Relaxed structures: F-43m TaRuSb(110) on Fd-3m Gd2Ti2O7(110)

3 cells of TaRuSb(110) on 1 of Gd2Ti2O7(110), with [1-1-2] along [1-10]; the film is strained by −4.7% and −4.7% in the plane and +4.7% along its normal. The learned potential PET-MAD placed the film on the substrate, for up to three pairs of terminations. DFT then relaxed up to 6 Å on each side of the interface, with the rest of the substrate held and the rest of the film rigid, and the same atoms of each slab alone.

The interface (24 Gd, 84 O, 33 Ru, 33 Sb, 33 Ta and 24 Ti atoms), relaxed in r2SCAN+rVV10:
231
Lattice="7.1646 0 0 0 10.1322 0 0 0 60.48" pbc="T T F"
O 5.14 7.67 6.85
O 2.019 7.668 6.852
Ti 3.579 8.652 7.201
Gd 7.162 9.117 7.176
O 2.165 0.037 7.383
O 5.001 0.038 7.383
O 0.003 0.844 8.515
O -0.001 4.925 8.728
O 3.583 1.971 8.79
O 3.581 5.237 8.797
Gd 1.806 6.44 8.825
Gd 5.359 6.439 8.825
Ti 1.88 1.105 8.882
Ti 5.284 1.106 8.88
O 7.163 7.857 8.858
O 3.582 8.11 8.915
O 1.452 2.629 10.105
O 5.713 2.629 10.102
Gd 3.585 3.728 10.3
Ti 0 3.934 10.281
O 2.018 10.125 10.315
O 5.145 10.126 10.313
Gd 0.002 8.747 10.803
Ti 3.584 8.808 10.771
O 1.447 5.11 10.918
O 5.716 5.109 10.915
O 2.129 7.631 10.96
O 5.037 7.632 10.961
O 3.581 2.607 12.302
O 7.163 0.065 12.422
Gd 1.729 1.419 12.374
Gd 5.431 1.415 12.378
O 7.163 3.006 12.364
O 3.585 5.589 12.428
Ti 1.809 6.254 12.39
Ti 5.376 6.258 12.391
O 0 7.163 12.404
O 3.583 9.737 12.365
O 1.461 5.066 13.824
O 5.704 5.066 13.824
O 2.122 7.599 13.824
O 5.043 7.599 13.824
Ti 0 3.8 14.154
Gd 3.582 3.8 14.154
Gd 0 8.866 14.154
Ti 3.582 8.866 14.154
O 2.122 0 14.485
O 5.043 0 14.485
O 1.461 2.533 14.485
O 5.704 2.533 14.485
O 0 0.468 15.946
Ti 1.791 1.266 15.946
Ti 5.373 1.266 15.946
O 3.582 2.066 15.946
O 0 4.598 15.946
O 3.582 5.066 15.946
Gd 1.791 6.333 15.946
Gd 5.373 6.333 15.946
O 0 7.599 15.946
O 3.582 8.067 15.946
O 2.122 0 17.406
O 5.043 0 17.406
O 1.461 2.533 17.406
O 5.704 2.533 17.406
Ti 0 3.8 17.737
Gd 3.582 3.8 17.737
Gd 0 8.866 17.737
Ti 3.582 8.866 17.737
O 1.461 5.066 18.067
O 5.704 5.066 18.067
O 2.122 7.599 18.067
O 5.043 7.599 18.067
O 0 0 19.528
Gd 1.791 1.266 19.528
Gd 5.373 1.266 19.528
O 3.582 2.533 19.528
O 0 3.001 19.528
O 3.582 5.534 19.528
Ti 1.791 6.333 19.528
Ti 5.373 6.333 19.528
O 0 7.132 19.528
O 3.582 9.665 19.528
O 1.461 5.066 20.988
O 5.704 5.066 20.988
O 2.122 7.599 20.988
O 5.043 7.599 20.988
Ti 0 3.8 21.319
Gd 3.582 3.8 21.319
Gd 0 8.866 21.319
Ti 3.582 8.866 21.319
O 2.122 0 21.65
O 5.043 0 21.65
O 1.461 2.533 21.65
O 5.704 2.533 21.65
O 7.161 0.506 23.071
Ti 1.771 1.203 23.073
Ti 5.38 1.2 23.084
O 3.575 2.048 23.072
O 7.112 4.63 23.145
O 3.604 5.109 23.081
Gd 5.353 6.435 23.071
Gd 1.866 6.474 23.128
O 3.605 8.09 23.103
O 0.008 7.665 23.166
O 1.434 2.54 24.523
O 5.695 2.549 24.535
O 2.116 0.032 24.57
O 5.025 0.025 24.555
Gd 3.564 3.632 24.704
Ti 7.157 3.716 24.817
Gd 0.012 8.828 25.13
Ti 3.57 9.012 25.149
O 1.598 5.066 25.153
O 2.136 7.668 25.279
O 5.608 5.034 25.356
O 5.076 7.67 25.355
O 7.162 3.018 26.613
Ti 1.745 6.213 26.564
Ti 5.477 6.318 26.622
O 7.126 0.108 26.745
Gd 1.749 1.319 26.667
Gd 5.357 1.35 26.706
O 3.515 2.733 26.655
O 0.051 7.066 26.692
O 3.562 9.913 26.738
O 3.608 6.09 27.036
O 1.429 4.957 27.912
Gd 3.631 4.186 28.315
Ti 7.161 3.736 28.389
O 5.805 5.399 28.448
O 5.501 2.745 28.549
O 1.414 2.365 28.758
Sb 1.002 7.112 30.537
Sb 5.712 0.323 30.634
Ru 5.939 3.02 30.637
Ta 5.837 5.577 30.551
Ta 1.148 2.119 30.688
Ru 3.513 6.362 30.941
Ru 1.111 9.756 30.899
Ta 3.461 8.896 30.954
Sb 3.425 3.716 31.105
Sb 7.026 3.778 32.974
Ru 7.152 6.358 33.026
Ta 7.133 8.886 33.002
Sb 2.248 0.43 33.106
Ta 4.738 2.103 33.078
Ta 2.349 5.518 33.103
Sb 4.718 7.128 33.095
Ru 4.692 9.707 33.063
Ru 2.294 2.956 33.235
Sb 5.856 0.375 35.328
Ru 5.916 2.967 35.309
Ta 5.941 5.499 35.303
Ru 3.545 6.353 35.34
Sb 1.074 7.141 35.331
Ta 3.527 8.879 35.341
Ru 1.139 9.707 35.339
Ta 1.122 2.124 35.362
Sb 3.478 3.778 35.385
Sb 2.27 0.386 37.6
Ta 4.722 2.121 37.604
Ru 2.336 2.966 37.601
Sb 7.046 3.764 37.6
Ta 2.334 5.498 37.604
Ru 7.112 6.344 37.601
Sb 4.658 7.141 37.6
Ta 7.11 8.876 37.604
Ru 4.724 9.721 37.601
Sb 5.852 0.386 39.872
Ta 1.139 2.121 39.876
Ru 5.918 2.966 39.873
Sb 3.464 3.764 39.872
Ta 5.916 5.498 39.876
Ru 3.53 6.344 39.873
Sb 1.075 7.141 39.872
Ta 3.528 8.876 39.876
Ru 1.142 9.721 39.873
Sb 2.27 0.386 42.144
Ta 4.722 2.121 42.147
Ru 2.336 2.966 42.145
Sb 7.046 3.764 42.144
Ta 2.334 5.498 42.147
Ru 7.112 6.344 42.145
Sb 4.658 7.141 42.144
Ta 7.11 8.876 42.147
Ru 4.724 9.721 42.145
Sb 5.852 0.386 44.416
Ta 1.139 2.121 44.419
Ru 5.918 2.966 44.417
Sb 3.464 3.764 44.416
Ta 5.916 5.498 44.419
Ru 3.53 6.344 44.417
Sb 1.075 7.141 44.416
Ta 3.528 8.876 44.419
Ru 1.142 9.721 44.417
Sb 2.27 0.386 46.688
Ta 4.722 2.121 46.691
Ru 2.336 2.966 46.689
Sb 7.046 3.764 46.688
Ta 2.334 5.498 46.691
Ru 7.112 6.344 46.689
Sb 4.658 7.141 46.688
Ta 7.11 8.876 46.691
Ru 4.724 9.721 46.689
Ta 1.138 2.12 48.928
Ru 5.917 2.965 48.933
Ta 5.915 5.497 48.928
Ru 3.528 6.342 48.933
Ta 3.527 8.875 48.928
Ru 1.14 9.72 48.933
Sb 5.851 0.385 48.968
Sb 3.463 3.762 48.968
Sb 1.074 7.139 48.968
Sb 2.279 0.391 51.158
Ru 2.321 2.955 51.208
Sb 7.055 3.769 51.158
Ru 7.098 6.333 51.208
Sb 4.667 7.146 51.158
Ru 4.71 9.71 51.208
Ta 4.719 2.117 51.276
Ta 2.331 5.494 51.276
Ta 7.107 8.872 51.276
Ta 1.129 2.115 53.349
Ta 5.905 5.492 53.349
Ta 3.517 8.869 53.349
Ru 5.923 2.968 53.356
Ru 3.535 6.346 53.356
Ru 1.147 9.723 53.356
Sb 5.776 0.332 53.713
Sb 3.388 3.71 53.713
Sb 1 7.087 53.713

The strained slab of F-43m TaRuSb(110) alone (33 Ru, 33 Sb and 33 Ta atoms), relaxed in r2SCAN+rVV10:
99
Lattice="7.1646 0 0 0 10.1322 0 0 0 38.4" pbc="T T F"
Sb 5.681 0.286 7.543
Sb 3.293 3.663 7.543
Sb 0.905 7.041 7.543
Ta 1.058 2.091 8.043
Ru 5.846 2.936 8.008
Ta 5.835 5.468 8.043
Ru 3.458 6.313 8.008
Ta 3.446 8.846 8.043
Ru 1.069 9.691 8.008
Ta 4.735 2.136 10.092
Ru 2.314 2.957 10.111
Ta 2.347 5.513 10.092
Ru 7.09 6.334 10.111
Ta 7.123 8.891 10.092
Ru 4.702 9.711 10.111
Sb 2.275 0.401 10.179
Sb 7.051 3.779 10.179
Sb 4.663 7.156 10.179
Sb 5.839 0.385 12.386
Ta 1.134 2.127 12.407
Ru 5.908 2.966 12.403
Sb 3.45 3.762 12.386
Ta 5.91 5.504 12.407
Ru 3.52 6.343 12.403
Sb 1.062 7.14 12.386
Ta 3.522 8.882 12.407
Ru 1.131 9.72 12.403
Sb 2.255 0.386 14.66
Ta 4.707 2.121 14.663
Ru 2.321 2.966 14.661
Sb 7.031 3.764 14.66
Ta 2.319 5.498 14.663
Ru 7.098 6.344 14.661
Sb 4.643 7.141 14.66
Ta 7.095 8.876 14.663
Ru 4.71 9.721 14.661
Sb 5.837 0.386 16.932
Ta 1.125 2.121 16.935
Ru 5.904 2.966 16.933
Sb 3.449 3.764 16.932
Ta 5.901 5.498 16.935
Ru 3.515 6.344 16.933
Sb 1.061 7.141 16.932
Ta 3.513 8.876 16.935
Ru 1.127 9.721 16.933
Sb 2.255 0.386 19.204
Ta 4.707 2.121 19.207
Ru 2.321 2.966 19.204
Sb 7.031 3.764 19.204
Ta 2.319 5.498 19.207
Ru 7.098 6.344 19.204
Sb 4.643 7.141 19.204
Ta 7.095 8.876 19.207
Ru 4.71 9.721 19.204
Sb 5.837 0.386 21.476
Ta 1.125 2.121 21.479
Ru 5.904 2.966 21.476
Sb 3.449 3.764 21.476
Ta 5.901 5.498 21.479
Ru 3.515 6.344 21.476
Sb 1.061 7.141 21.476
Ta 3.513 8.876 21.479
Ru 1.127 9.721 21.476
Sb 2.255 0.386 23.748
Ru 2.321 2.966 23.748
Sb 7.031 3.764 23.748
Ru 7.098 6.344 23.748
Sb 4.643 7.141 23.748
Ru 4.71 9.721 23.748
Ta 4.707 2.121 23.751
Ta 2.319 5.498 23.751
Ta 7.095 8.876 23.751
Sb 5.836 0.385 26.028
Ta 1.124 2.12 25.987
Ru 5.902 2.965 25.993
Sb 3.448 3.762 26.028
Ta 5.9 5.497 25.987
Ru 3.514 6.342 25.993
Sb 1.06 7.139 26.028
Ta 3.512 8.875 25.987
Ru 1.126 9.72 25.993
Sb 2.264 0.391 28.218
Sb 7.04 3.769 28.218
Sb 4.652 7.146 28.218
Ta 4.704 2.117 28.335
Ru 2.307 2.955 28.268
Ta 2.316 5.494 28.335
Ru 7.083 6.333 28.268
Ta 7.093 8.872 28.335
Ru 4.695 9.71 28.268
Ta 1.114 2.115 30.409
Ru 5.909 2.968 30.416
Ta 5.891 5.492 30.409
Ru 3.521 6.346 30.416
Ta 3.502 8.869 30.409
Ru 1.132 9.723 30.416
Sb 5.762 0.332 30.773
Sb 3.374 3.71 30.773
Sb 0.985 7.087 30.773
